Relaxed structures from a DFT study of P on Au's site at the top of the slip by 1/6[11-2] on (111) in Au (Fm-3m)

They can include metastable forms and reference structures, such as a clean host or a free molecule. Learned potentials proposed many of the starting structures, and made any amorphous part.

A guest at one site (Au107P), relaxed in r2SCAN with the slip held:
108
Lattice="8.7494 -5.0515 0 0 10.1029 0 0.802 0.4631 21.5242" pbc="T T T"
Au 5.829 -1.679 1.134
Au 8.746 -1.685 1.136
Au 1.451 0.838 1.123
Au 4.37 0.846 1.133
Au 7.298 0.841 1.125
Au 2.918 3.361 1.133
Au 5.834 3.369 1.124
Au 8.755 3.367 1.13
Au 1.46 5.888 1.134
Au 4.377 5.9 1.125
Au 7.293 5.898 1.13
Au 2.914 8.417 1.136
Au 8.749 -3.373 3.514
Au 4.362 -0.824 3.514
Au 7.292 -0.835 3.514
Au 2.931 1.692 3.545
Au 5.819 1.689 3.501
Au 8.758 1.674 3.504
Au 1.468 4.189 3.514
Au 4.373 4.195 3.501
Au 7.29 4.209 3.5
Au 2.923 6.733 3.514
Au 5.829 6.747 3.504
Au 1.453 9.264 3.514
Au 7.234 -2.552 5.895
Au 2.882 0 5.882
Au 5.786 -0.001 5.881
Au 8.724 -0.048 5.899
Au 1.441 2.496 5.882
Au 7.279 2.476 5.889
Au 2.892 5.011 5.881
Au 8.716 5.032 5.895
Au 5.784 5.066 5.889
Au 1.407 7.541 5.895
Au 4.32 7.58 5.899
P 4.779 2.759 6.247
Au 5.839 -1.681 8.281
Au 8.762 -1.685 8.284
Au 1.45 0.837 8.27
Au 4.364 0.836 8.258
Au 7.305 0.817 8.32
Au 2.906 3.361 8.258
Au 8.754 3.361 8.294
Au 1.464 5.897 8.281
Au 4.36 5.918 8.32
Au 7.288 5.9 8.294
Au 2.921 8.43 8.284
Au 5.834 3.368 8.41
Au 6.631 -2.896 10.747
Au 2.252 -0.373 10.734
Au 5.175 -0.371 10.735
Au 0.803 2.137 10.734
Au 3.72 2.148 10.738
Au 2.266 4.667 10.735
Au 8.081 4.665 10.738
Au 0.807 7.191 10.747
Au 8.101 -0.393 10.758
Au 6.65 2.136 10.799
Au 5.174 4.691 10.799
Au 3.71 7.212 10.758
Au 5.177 -2.062 13.134
Au 8.097 -2.068 13.133
Au 0.797 0.46 13.123
Au 3.718 0.464 13.128
Au 6.636 0.454 13.148
Au 2.261 2.988 13.128
Au 0.803 5.514 13.134
Au 3.711 5.52 13.148
Au 2.258 8.046 13.133
Au 5.172 2.986 13.153
Au 8.1 2.992 13.157
Au 6.641 5.519 13.157
Au 8.1 -3.744 15.522
Au 3.718 -1.222 15.513
Au 6.639 -1.229 15.519
Au 2.261 1.306 15.503
Au 5.176 1.3 15.521
Au 8.094 1.3 15.522
Au 0.801 3.831 15.513
Au 3.714 3.833 15.521
Au 6.633 3.829 15.524
Au 2.255 6.364 15.519
Au 5.173 6.36 15.522
Au 0.808 8.887 15.522
Au 6.638 -2.904 17.899
Au 2.263 -0.377 17.898
Au 5.176 -0.379 17.898
Au 8.094 -0.382 17.9
Au 0.805 2.149 17.898
Au 3.714 2.144 17.895
Au 6.635 2.144 17.899
Au 2.26 4.672 17.898
Au 5.174 4.674 17.899
Au 8.091 4.672 17.893
Au 0.804 7.2 17.899
Au 3.716 7.201 17.9
Au 5.174 -2.062 20.275
Au 8.093 -2.063 20.277
Au 0.798 0.461 20.269
Au 3.721 0.463 20.282
Au 6.634 0.462 20.28
Au 2.262 2.991 20.282
Au 5.177 2.989 20.274
Au 8.095 2.991 20.276
Au 0.802 5.512 20.275
Au 3.717 5.515 20.28
Au 6.637 5.515 20.276
Au 2.26 8.04 20.277

A guest at one site (Au107P), relaxed in r2SCAN with the slip held:
108
Lattice="8.7494 -5.0515 0 0 10.1029 0 0.802 0.4631 21.5242" pbc="T T T"
Au 5.833 -1.682 1.14
Au 8.749 -1.683 1.135
Au 1.465 0.846 1.146
Au 4.367 0.846 1.147
Au 7.291 0.841 1.141
Au 2.916 3.359 1.147
Au 5.833 3.368 1.134
Au 8.749 3.369 1.14
Au 1.46 5.893 1.14
Au 4.374 5.893 1.141
Au 7.292 5.893 1.14
Au 2.917 8.418 1.135
Au 8.766 -3.368 3.52
Au 4.367 -0.828 3.521
Au 7.291 -0.842 3.521
P 2.916 1.684 3.523
Au 5.816 1.684 3.522
Au 8.749 1.685 3.521
Au 1.466 4.196 3.521
Au 4.366 4.195 3.522
Au 7.291 4.21 3.521
Au 2.917 6.735 3.521
Au 5.834 6.734 3.521
Au 1.466 9.276 3.52
Au 7.292 -2.525 5.901
Au 2.917 0.009 5.896
Au 5.834 -0.001 5.908
Au 8.749 -0.001 5.902
Au 1.466 2.522 5.896
Au 4.368 2.522 5.896
Au 7.29 2.526 5.903
Au 2.916 5.053 5.908
Au 5.833 5.05 5.903
Au 8.749 5.051 5.909
Au 1.459 7.577 5.901
Au 4.373 7.578 5.902
Au 5.834 -1.685 8.294
Au 8.751 -1.684 8.291
Au 1.459 0.842 8.297
Au 4.374 0.841 8.297
Au 7.293 0.841 8.295
Au 2.916 3.367 8.297
Au 5.831 3.367 8.294
Au 8.749 3.366 8.294
Au 1.458 5.896 8.294
Au 4.375 5.895 8.295
Au 7.29 5.894 8.294
Au 2.917 8.42 8.291
Au 6.635 -2.905 10.746
Au 2.258 -0.378 10.748
Au 5.178 -0.378 10.748
Au 8.094 -0.379 10.745
Au 0.801 2.145 10.748
Au 3.718 2.147 10.75
Au 6.636 2.147 10.748
Au 2.262 4.673 10.748
Au 5.177 4.673 10.748
Au 8.092 4.672 10.747
Au 0.802 7.198 10.746
Au 3.718 7.199 10.745
Au 5.179 -2.065 13.136
Au 8.091 -2.062 13.137
Au 0.802 0.463 13.137
Au 3.719 0.461 13.138
Au 6.636 0.462 13.136
Au 2.258 2.99 13.138
Au 5.176 2.988 13.137
Au 8.095 2.988 13.137
Au 0.801 5.518 13.136
Au 3.719 5.516 13.136
Au 6.635 5.517 13.137
Au 2.26 8.038 13.137
Au 8.091 -3.747 15.519
Au 3.719 -1.222 15.519
Au 6.636 -1.223 15.52
Au 2.259 1.304 15.519
Au 5.178 1.304 15.517
Au 8.096 1.305 15.52
Au 0.801 3.832 15.519
Au 3.719 3.832 15.517
Au 6.635 3.831 15.517
Au 2.259 6.358 15.52
Au 5.178 6.359 15.52
Au 0.801 8.88 15.519
Au 6.634 -2.906 17.901
Au 2.261 -0.379 17.899
Au 5.176 -0.379 17.899
Au 8.092 -0.378 17.902
Au 0.802 2.148 17.899
Au 3.719 2.147 17.898
Au 6.636 2.149 17.899
Au 2.26 4.672 17.899
Au 5.179 4.673 17.899
Au 8.093 4.673 17.901
Au 0.801 7.198 17.901
Au 3.718 7.197 17.902
Au 5.177 -2.065 20.282
Au 8.092 -2.062 20.28
Au 0.804 0.464 20.282
Au 3.719 0.464 20.279
Au 6.633 0.464 20.284
Au 2.261 2.989 20.279
Au 5.176 2.988 20.278
Au 8.094 2.989 20.282
Au 0.801 5.516 20.282
Au 3.718 5.513 20.284
Au 6.636 5.515 20.282
Au 2.26 8.039 20.28

A guest at one site (Au107P), relaxed in r2SCAN with the slip held:
108
Lattice="8.7494 -5.0515 0 0 10.1029 0 0.802 0.4631 21.5242" pbc="T T T"
Au 5.833 -1.684 1.139
Au 8.758 -1.698 1.139
P 1.459 0.842 1.14
Au 4.358 0.841 1.141
Au 7.291 0.843 1.14
Au 2.908 3.354 1.141
Au 5.833 3.368 1.14
Au 8.758 3.382 1.139
Au 1.458 5.893 1.139
Au 4.375 5.893 1.14
Au 7.308 5.894 1.139
Au 2.908 8.433 1.139
Au 8.757 -3.372 3.514
Au 4.375 -0.843 3.526
Au 7.291 -0.843 3.52
Au 2.91 1.68 3.514
Au 5.832 1.684 3.521
Au 8.75 1.684 3.518
Au 1.458 4.21 3.526
Au 4.375 4.208 3.521
Au 7.291 4.209 3.527
Au 2.915 6.735 3.52
Au 5.834 6.736 3.518
Au 1.459 9.27 3.514
Au 7.293 -2.526 5.901
Au 2.916 0 5.906
Au 5.835 0 5.905
Au 8.748 0.002 5.903
Au 1.458 2.525 5.906
Au 4.373 2.525 5.904
Au 7.29 2.525 5.903
Au 2.917 5.053 5.905
Au 5.831 5.051 5.903
Au 8.75 5.052 5.906
Au 1.459 7.579 5.901
Au 4.376 7.575 5.903
Au 5.835 -1.684 8.289
Au 8.75 -1.682 8.295
Au 1.457 0.841 8.297
Au 4.374 0.84 8.294
Au 7.293 0.843 8.293
Au 2.914 3.368 8.294
Au 5.833 3.368 8.294
Au 8.748 3.368 8.293
Au 1.459 5.895 8.289
Au 4.376 5.894 8.293
Au 7.291 5.892 8.293
Au 2.918 8.419 8.295
Au 6.632 -2.904 10.745
Au 2.261 -0.381 10.75
Au 5.178 -0.379 10.745
Au 8.092 -0.375 10.747
Au 0.8 2.148 10.75
Au 3.719 2.147 10.745
Au 6.637 2.146 10.747
Au 2.261 4.673 10.745
Au 5.177 4.675 10.747
Au 8.093 4.673 10.747
Au 0.801 7.196 10.745
Au 3.721 7.195 10.747
Au 5.178 -2.065 13.138
Au 8.092 -2.062 13.138
Au 0.8 0.462 13.137
Au 3.72 0.463 13.136
Au 6.638 0.463 13.138
Au 2.261 2.99 13.136
Au 5.177 2.989 13.136
Au 8.092 2.986 13.137
Au 0.801 5.516 13.138
Au 3.72 5.517 13.138
Au 6.632 5.515 13.137
Au 2.26 8.039 13.138
Au 8.093 -3.745 15.518
Au 3.718 -1.221 15.518
Au 6.634 -1.22 15.521
Au 2.261 1.305 15.516
Au 5.177 1.307 15.518
Au 8.092 1.304 15.519
Au 0.802 3.831 15.518
Au 3.72 3.83 15.518
Au 6.635 3.831 15.52
Au 2.26 6.355 15.521
Au 5.176 6.356 15.519
Au 0.803 8.882 15.518
Au 6.633 -2.904 17.898
Au 2.26 -0.378 17.898
Au 5.175 -0.378 17.902
Au 8.092 -0.377 17.901
Au 0.803 2.147 17.898
Au 3.717 2.146 17.897
Au 6.636 2.147 17.9
Au 2.26 4.671 17.902
Au 5.178 4.674 17.9
Au 8.095 4.674 17.9
Au 0.802 7.197 17.898
Au 3.719 7.196 17.901
Au 5.177 -2.061 20.283
Au 8.093 -2.062 20.277
Au 0.809 0.467 20.29
Au 3.711 0.467 20.289
Au 6.634 0.462 20.285
Au 2.26 2.98 20.289
Au 5.177 2.989 20.277
Au 8.093 2.99 20.282
Au 0.803 5.514 20.283
Au 3.717 5.514 20.285
Au 6.636 5.514 20.282
Au 2.26 8.04 20.277

A guest at one site (Au107P), relaxed in r2SCAN with the slip held:
108
Lattice="8.7494 -5.0515 0 0 10.1029 0 0.802 0.4631 21.5242" pbc="T T T"
Au 5.832 -1.685 1.139
Au 8.749 -1.683 1.144
Au 1.451 0.838 1.132
Au 4.374 0.842 1.139
Au 7.292 0.842 1.137
Au 2.917 3.367 1.139
Au 5.833 3.367 1.145
Au 8.75 3.376 1.132
Au 1.457 5.894 1.139
Au 4.375 5.894 1.137
Au 7.299 5.889 1.132
Au 2.917 8.419 1.144
Au 8.749 -3.368 3.524
Au 4.376 -0.842 3.523
Au 7.29 -0.84 3.521
Au 2.915 1.683 3.522
Au 5.832 1.683 3.521
Au 8.75 1.685 3.52
Au 1.459 4.211 3.523
Au 4.373 4.209 3.521
Au 7.292 4.21 3.525
Au 2.918 6.734 3.521
Au 5.834 6.735 3.52
Au 1.457 9.261 3.524
Au 7.291 -2.525 5.903
Au 2.917 -0.001 5.904
Au 5.834 0.001 5.903
Au 8.75 0.001 5.901
Au 1.457 2.526 5.904
Au 4.375 2.526 5.902
Au 7.289 2.526 5.904
Au 5.832 5.05 5.904
Au 2.918 5.052 5.903
Au 8.749 5.051 5.906
Au 1.459 7.577 5.903
Au 4.376 7.577 5.901
Au 5.833 -1.683 8.293
Au 8.749 -1.682 8.291
Au 1.46 0.843 8.292
Au 4.378 0.841 8.293
Au 7.289 0.839 8.292
Au 2.918 3.371 8.293
Au 5.833 3.367 8.294
Au 8.749 3.367 8.295
Au 1.459 5.892 8.293
Au 4.371 5.893 8.292
Au 7.29 5.894 8.295
Au 2.918 8.418 8.291
Au 6.634 -2.903 10.749
Au 2.261 -0.379 10.745
Au 5.18 -0.378 10.748
Au 8.092 -0.378 10.747
Au 0.802 2.148 10.745
Au 3.719 2.147 10.746
Au 6.634 2.144 10.747
Au 2.263 4.675 10.748
Au 5.174 4.673 10.747
Au 8.091 4.672 10.748
Au 0.803 7.197 10.749
Au 3.719 7.197 10.747
Au 5.176 -2.062 13.139
Au 8.093 -2.063 13.137
Au 0.803 0.463 13.134
Au 3.719 0.465 13.136
Au 6.634 0.462 13.137
Au 2.262 2.989 13.136
Au 5.177 2.989 13.138
Au 8.094 2.988 13.136
Au 0.802 5.513 13.139
Au 3.717 5.514 13.137
Au 6.635 5.516 13.136
Au 2.26 8.04 13.137
Au 8.094 -3.747 15.516
Au 3.717 -1.22 15.52
Au 6.634 -1.219 15.519
Au 2.259 1.304 15.515
Au 5.178 1.305 15.519
Au 8.093 1.303 15.517
Au 0.802 3.829 15.52
Au 3.719 3.832 15.519
Au 6.637 3.832 15.518
Au 2.261 6.355 15.519
Au 5.175 6.357 15.517
Au 0.802 8.883 15.516
Au 6.634 -2.904 17.896
Au 2.253 -0.375 17.908
Au 5.176 -0.38 17.903
Au 8.095 -0.379 17.901
Au 0.802 2.138 17.908
Au 3.719 2.147 17.895
Au 6.635 2.148 17.901
Au 2.259 4.673 17.903
Au 5.177 4.672 17.901
Au 8.1 4.677 17.908
Au 0.802 7.198 17.896
Au 3.719 7.2 17.901
Au 5.177 -2.063 20.282
Au 8.101 -2.077 20.282
P 0.802 0.463 20.282
Au 3.702 0.463 20.283
Au 6.635 0.464 20.282
Au 2.252 2.975 20.283
Au 5.177 2.989 20.282
Au 8.101 3.003 20.281
Au 0.802 5.515 20.282
Au 3.719 5.514 20.282
Au 6.651 5.514 20.281
Au 2.252 8.054 20.282

A guest at one site (Au107P), relaxed in r2SCAN with the slip held:
108
Lattice="8.7494 -5.0515 0 0 10.1029 0 0.802 0.4631 21.5242" pbc="T T T"
Au 5.836 -1.687 1.12
Au 8.749 -1.685 1.131
Au 1.459 0.842 1.131
Au 4.373 0.843 1.131
Au 7.29 0.842 1.126
Au 2.916 3.366 1.132
Au 5.833 3.368 1.126
Au 8.751 3.37 1.132
Au 1.457 5.897 1.12
Au 4.375 5.892 1.126
Au 7.294 5.894 1.132
Au 2.915 8.419 1.13
Au 8.754 -3.365 3.514
Au 4.38 -0.85 3.496
Au 7.289 -0.836 3.506
Au 2.91 1.681 3.511
Au 5.828 1.683 3.508
Au 8.751 1.686 3.508
Au 1.454 4.219 3.496
Au 4.372 4.207 3.509
Au 7.287 4.207 3.504
Au 2.92 6.731 3.505
Au 5.836 6.736 3.508
Au 1.463 9.263 3.513
Au 7.31 -2.522 5.888
Au 2.901 0.021 5.913
Au 5.824 -0.011 5.882
Au 8.756 0.001 5.882
Au 1.469 2.503 5.915
Au 4.357 2.516 5.888
Au 7.279 2.522 5.879
Au 5.825 5.043 5.88
Au 2.904 5.051 5.883
Au 8.768 5.062 5.888
Au 1.47 7.591 5.888
Au 4.379 7.582 5.882
Au 8.843 -1.657 8.258
Au 5.91 -1.62 8.28
Au 4.403 0.87 8.266
Au 7.371 0.866 8.271
Au 8.753 3.326 8.266
Au 2.955 3.381 8.266
Au 5.829 3.368 8.28
Au 1.553 5.93 8.281
Au 7.265 5.921 8.264
Au 4.439 5.955 8.272
Au 2.983 8.49 8.257
P 0.941 0.532 8.823
Au 6.612 -2.895 10.748
Au 2.303 -0.38 10.743
Au 5.172 -0.379 10.732
Au 8.075 -0.389 10.73
Au 6.636 2.137 10.735
Au 0.821 2.181 10.737
Au 3.751 2.167 10.729
Au 2.256 4.668 10.732
Au 5.169 4.679 10.736
Au 0.798 7.174 10.75
Au 3.701 7.187 10.731
Au 8.076 4.663 10.781
Au 5.18 -2.064 13.136
Au 8.095 -2.059 13.132
Au 0.804 0.465 13.142
Au 3.722 0.46 13.127
Au 6.637 0.461 13.131
Au 2.259 2.993 13.126
Au 5.173 2.987 13.134
Au 8.087 2.986 13.136
Au 0.802 5.518 13.136
Au 3.717 5.517 13.131
Au 6.629 5.51 13.135
Au 2.264 8.039 13.133
Au 8.092 -3.744 15.512
Au 3.719 -1.221 15.514
Au 6.634 -1.219 15.515
Au 2.263 1.307 15.507
Au 5.178 1.305 15.51
Au 8.091 1.305 15.514
Au 0.802 3.831 15.514
Au 3.719 3.833 15.51
Au 6.633 3.83 15.519
Au 2.261 6.355 15.515
Au 5.176 6.354 15.513
Au 0.803 8.88 15.512
Au 6.635 -2.906 17.895
Au 2.262 -0.379 17.889
Au 5.178 -0.376 17.892
Au 8.09 -0.377 17.893
Au 0.803 2.149 17.889
Au 3.716 2.146 17.89
Au 6.636 2.145 17.896
Au 2.263 4.672 17.892
Au 5.175 4.675 17.896
Au 8.093 4.672 17.891
Au 0.801 7.199 17.895
Au 3.719 7.195 17.893
Au 5.176 -2.062 20.27
Au 8.096 -2.064 20.271
Au 0.802 0.463 20.271
Au 3.718 0.464 20.273
Au 6.635 0.463 20.277
Au 2.261 2.988 20.273
Au 5.174 2.987 20.273
Au 8.092 2.989 20.274
Au 0.802 5.513 20.27
Au 3.718 5.515 20.277
Au 6.635 5.513 20.274
Au 2.261 8.043 20.271

A guest at one site (Au107P), relaxed in r2SCAN with the slip held:
108
Lattice="8.7494 -5.0515 0 0 10.1029 0 0.802 0.4631 21.5242" pbc="T T T"
Au 5.838 -1.688 1.131
Au 8.752 -1.684 1.132
Au 1.449 0.836 1.12
Au 4.379 0.841 1.128
Au 7.3 0.836 1.118
Au 2.918 3.372 1.128
Au 5.828 3.365 1.13
Au 8.747 3.365 1.133
Au 1.457 5.9 1.131
Au 4.374 5.904 1.118
Au 7.288 5.892 1.133
Au 2.917 8.421 1.132
Au 8.748 -3.371 3.508
Au 4.383 -0.831 3.509
Au 7.296 -0.836 3.507
Au 2.925 1.689 3.488
Au 5.817 1.697 3.523
Au 8.746 1.678 3.512
Au 1.472 4.211 3.509
Au 4.378 4.189 3.523
Au 7.277 4.201 3.506
Au 2.924 6.736 3.507
Au 5.826 6.735 3.512
Au 1.454 9.262 3.508
Au 7.346 -2.49 5.887
Au 2.942 0.013 5.894
Au 5.871 0.043 5.876
Au 8.795 0.033 5.894
Au 1.482 2.541 5.894
Au 7.298 2.54 5.867
Au 5.848 5.05 5.867
Au 2.973 5.063 5.876
Au 8.757 5.056 5.89
Au 1.516 7.607 5.887
Au 4.426 7.6 5.894
P 3.992 2.305 6.377
Au 5.849 3.377 8.231
Au 5.844 -1.668 8.281
Au 8.741 -1.682 8.302
Au 1.395 0.805 8.333
Au 7.317 0.852 8.275
Au 8.748 3.351 8.266
Au 1.477 5.895 8.281
Au 4.396 5.911 8.275
Au 7.276 5.9 8.266
Au 2.914 8.41 8.302
Au 4.387 0.817 8.363
Au 2.901 3.391 8.363
Au 6.642 -2.909 10.738
Au 8.081 -0.367 10.75
Au 6.631 2.155 10.725
Au 5.182 4.665 10.725
Au 8.1 4.677 10.725
Au 0.802 7.206 10.738
Au 3.723 7.182 10.75
Au 2.27 -0.382 10.763
Au 5.174 -0.394 10.761
Au 3.716 2.145 10.804
Au 0.804 2.157 10.763
Au 2.246 4.678 10.761
Au 5.181 -2.069 13.139
Au 8.087 -2.059 13.137
Au 0.797 0.46 13.135
Au 6.634 0.468 13.137
Au 5.186 2.994 13.139
Au 8.094 2.991 13.124
Au 0.799 5.521 13.139
Au 3.722 5.512 13.137
Au 6.638 5.514 13.124
Au 2.26 8.033 13.137
Au 3.718 0.456 13.157
Au 2.254 2.992 13.157
Au 8.092 -3.744 15.514
Au 3.719 -1.228 15.522
Au 6.634 -1.223 15.519
Au 2.256 1.303 15.52
Au 5.179 1.306 15.518
Au 8.093 1.31 15.515
Au 0.796 3.834 15.522
Au 3.72 3.832 15.518
Au 6.637 3.832 15.512
Au 2.258 6.357 15.519
Au 5.181 6.353 15.515
Au 0.804 8.879 15.514
Au 6.636 -2.904 17.898
Au 2.258 -0.38 17.897
Au 5.177 -0.376 17.895
Au 8.093 -0.378 17.896
Au 0.8 2.145 17.897
Au 3.716 2.145 17.897
Au 6.635 2.149 17.896
Au 2.263 4.671 17.895
Au 5.178 4.672 17.896
Au 8.091 4.671 17.893
Au 0.803 7.199 17.898
Au 3.72 7.198 17.896
Au 5.177 -2.057 20.27
Au 8.093 -2.064 20.273
Au 0.799 0.461 20.273
Au 3.719 0.462 20.278
Au 6.634 0.463 20.277
Au 2.26 2.99 20.278
Au 5.177 2.989 20.275
Au 8.093 2.99 20.277
Au 0.807 5.512 20.27
Au 3.718 5.514 20.277
Au 6.636 5.514 20.277
Au 2.259 8.04 20.273

A guest at one site (Au107P), relaxed in r2SCAN with the slip held:
108
Lattice="8.7494 -5.0515 0 0 10.1029 0 0.802 0.4631 21.5242" pbc="T T T"
Au 4.427 0.813 1.014
Au 5.833 -1.696 1.13
Au 7.298 0.852 1.136
Au 5.836 3.396 1.121
Au 8.741 3.368 1.143
Au 4.37 5.9 1.148
Au 2.897 8.393 1.109
Au 8.744 -1.677 1.152
Au 1.445 0.839 1.155
Au 2.914 3.38 1.174
Au 1.448 5.887 1.152
Au 7.291 5.907 1.15
P 3.184 1.447 3.041
Au 8.747 -3.34 3.545
Au 4.338 -0.836 3.534
Au 7.273 -0.817 3.519
Au 5.793 1.722 3.535
Au 8.71 1.72 3.525
Au 1.442 4.206 3.546
Au 4.348 4.212 3.548
Au 7.277 4.247 3.52
Au 2.883 6.734 3.52
Au 5.798 6.767 3.527
Au 1.452 9.298 3.545
Au 7.291 -2.517 5.901
Au 2.918 0.015 5.927
Au 5.826 0.006 5.911
Au 8.742 -0.004 5.904
Au 1.477 2.517 5.886
Au 4.362 2.522 5.92
Au 7.292 2.532 5.907
Au 2.909 5.033 5.906
Au 5.839 5.045 5.905
Au 8.761 5.068 5.909
Au 1.463 7.577 5.899
Au 4.37 7.568 5.91
Au 5.83 -1.689 8.292
Au 8.734 -1.68 8.305
Au 1.461 0.849 8.298
Au 4.38 0.842 8.304
Au 7.295 0.843 8.295
Au 2.913 3.364 8.298
Au 5.849 3.374 8.311
Au 8.755 3.371 8.287
Au 1.453 5.893 8.287
Au 4.371 5.887 8.292
Au 7.289 5.898 8.289
Au 2.916 8.407 8.305
Au 6.638 -2.904 10.746
Au 2.255 -0.379 10.746
Au 5.178 -0.38 10.745
Au 0.801 2.144 10.744
Au 3.718 2.145 10.75
Au 6.634 2.142 10.749
Au 2.261 4.673 10.74
Au 5.172 4.675 10.749
Au 8.089 4.671 10.741
Au 0.804 7.202 10.743
Au 8.095 -0.372 10.755
Au 3.723 7.198 10.75
Au 5.179 -2.064 13.134
Au 8.095 -2.064 13.133
Au 0.802 0.465 13.135
Au 3.717 0.46 13.134
Au 6.634 0.462 13.137
Au 2.258 2.99 13.133
Au 5.175 2.99 13.133
Au 8.093 2.989 13.131
Au 0.805 5.518 13.131
Au 3.716 5.515 13.135
Au 6.637 5.515 13.129
Au 2.26 8.039 13.132
Au 8.089 -3.747 15.517
Au 3.715 -1.225 15.513
Au 6.64 -1.224 15.511
Au 2.258 1.304 15.512
Au 5.176 1.306 15.507
Au 8.1 1.303 15.508
Au 0.805 3.83 15.515
Au 3.718 3.833 15.511
Au 6.635 3.837 15.511
Au 2.259 6.358 15.518
Au 5.178 6.362 15.512
Au 0.797 8.878 15.511
Au 6.636 -2.904 17.898
Au 2.251 -0.383 17.886
Au 5.177 -0.381 17.874
Au 8.097 -0.38 17.893
Au 0.806 2.146 17.894
Au 3.716 2.149 17.885
Au 6.638 2.151 17.874
Au 2.263 4.671 17.896
Au 5.178 4.682 17.887
Au 8.094 4.676 17.902
Au 0.799 7.193 17.897
Au 3.716 7.196 17.902
Au 3.705 0.454 20.241
Au 6.645 0.458 20.246
Au 5.175 3.008 20.243
Au 5.178 -2.063 20.269
Au 8.103 -2.066 20.275
Au 0.805 0.466 20.292
Au 2.266 2.989 20.287
Au 8.088 2.989 20.272
Au 0.807 5.509 20.281
Au 3.716 5.511 20.293
Au 6.635 5.525 20.279
Au 2.248 8.033 20.272

A guest at one site (Au107P), relaxed in r2SCAN with the slip held:
108
Lattice="8.7494 -5.0515 0 0 10.1029 0 0.802 0.4631 21.5242" pbc="T T T"
Au 5.87 -1.654 1.139
Au 2.951 -1.648 1.118
Au 4.377 0.856 1.114
Au 7.337 0.873 1.13
Au 0.047 3.385 1.117
Au 2.928 3.365 1.113
Au 5.84 3.374 1.136
Au 8.772 3.383 1.123
Au 1.504 5.912 1.137
Au 4.428 5.922 1.13
Au 7.324 5.907 1.124
P 1.12 0.635 1.605
Au 4.39 -0.828 3.515
Au 7.302 -0.832 3.517
Au 2.925 1.689 3.477
Au 5.833 1.681 3.507
Au 8.748 1.671 3.525
Au 1.478 4.217 3.514
Au 4.372 4.212 3.506
Au 2.932 6.739 3.515
Au 5.823 6.741 3.526
Au 8.722 -3.343 3.575
Au 7.257 4.19 3.564
Au 1.464 9.222 3.579
Au 7.291 -2.521 5.91
Au 2.923 0.008 5.913
Au 5.834 0.004 5.905
Au 8.754 -0.007 5.909
Au 1.468 2.527 5.913
Au 4.372 2.524 5.894
Au 7.289 2.514 5.916
Au 2.92 5.05 5.904
Au 8.74 5.047 5.943
Au 5.822 5.055 5.916
Au 1.462 7.574 5.911
Au 4.371 7.585 5.909
Au 5.836 -1.682 8.291
Au 8.751 -1.683 8.307
Au 1.458 0.842 8.304
Au 4.374 0.842 8.297
Au 7.294 0.84 8.296
Au 2.917 3.367 8.296
Au 5.832 3.367 8.295
Au 8.747 3.361 8.309
Au 1.462 5.896 8.29
Au 4.374 5.896 8.296
Au 7.284 5.895 8.309
Au 2.917 8.42 8.307
Au 5.175 -0.377 10.746
Au 3.719 2.147 10.747
Au 6.637 2.145 10.748
Au 2.261 4.67 10.745
Au 5.176 4.675 10.748
Au 6.632 -2.899 10.753
Au 2.261 -0.379 10.755
Au 8.089 -0.373 10.755
Au 0.801 2.147 10.755
Au 8.093 4.672 10.753
Au 0.806 7.193 10.752
Au 3.722 7.191 10.755
Au 5.178 -2.061 13.138
Au 8.095 -2.063 13.138
Au 0.8 0.462 13.141
Au 3.719 0.465 13.139
Au 6.635 0.464 13.141
Au 2.262 2.989 13.139
Au 5.174 2.987 13.135
Au 8.091 2.987 13.136
Au 0.804 5.515 13.138
Au 3.719 5.513 13.14
Au 6.633 5.513 13.137
Au 2.262 8.042 13.137
Au 8.092 -3.745 15.518
Au 3.719 -1.221 15.519
Au 6.639 -1.223 15.513
Au 2.261 1.306 15.517
Au 5.176 1.306 15.522
Au 8.091 1.306 15.514
Au 0.801 3.831 15.52
Au 3.719 3.83 15.521
Au 6.631 3.828 15.513
Au 2.261 6.361 15.511
Au 5.177 6.354 15.514
Au 0.803 8.88 15.518
Au 6.636 -2.905 17.898
Au 2.265 -0.379 17.891
Au 5.185 -0.385 17.886
Au 8.091 -0.371 17.898
Au 3.713 2.144 17.898
Au 6.632 2.146 17.901
Au 0.804 2.152 17.892
Au 2.259 4.684 17.885
Au 5.174 4.671 17.901
Au 8.083 4.667 17.882
Au 0.803 7.2 17.897
Au 3.725 7.193 17.897
Au 0.813 0.468 20.247
Au 5.182 -2.059 20.274
Au 8.106 -2.059 20.273
Au 3.702 0.476 20.29
Au 6.629 0.456 20.281
Au 2.262 2.971 20.29
Au 5.161 2.98 20.275
Au 8.088 2.989 20.273
Au 0.808 5.518 20.273
Au 3.713 5.514 20.28
Au 6.636 5.509 20.275
Au 2.271 8.049 20.271
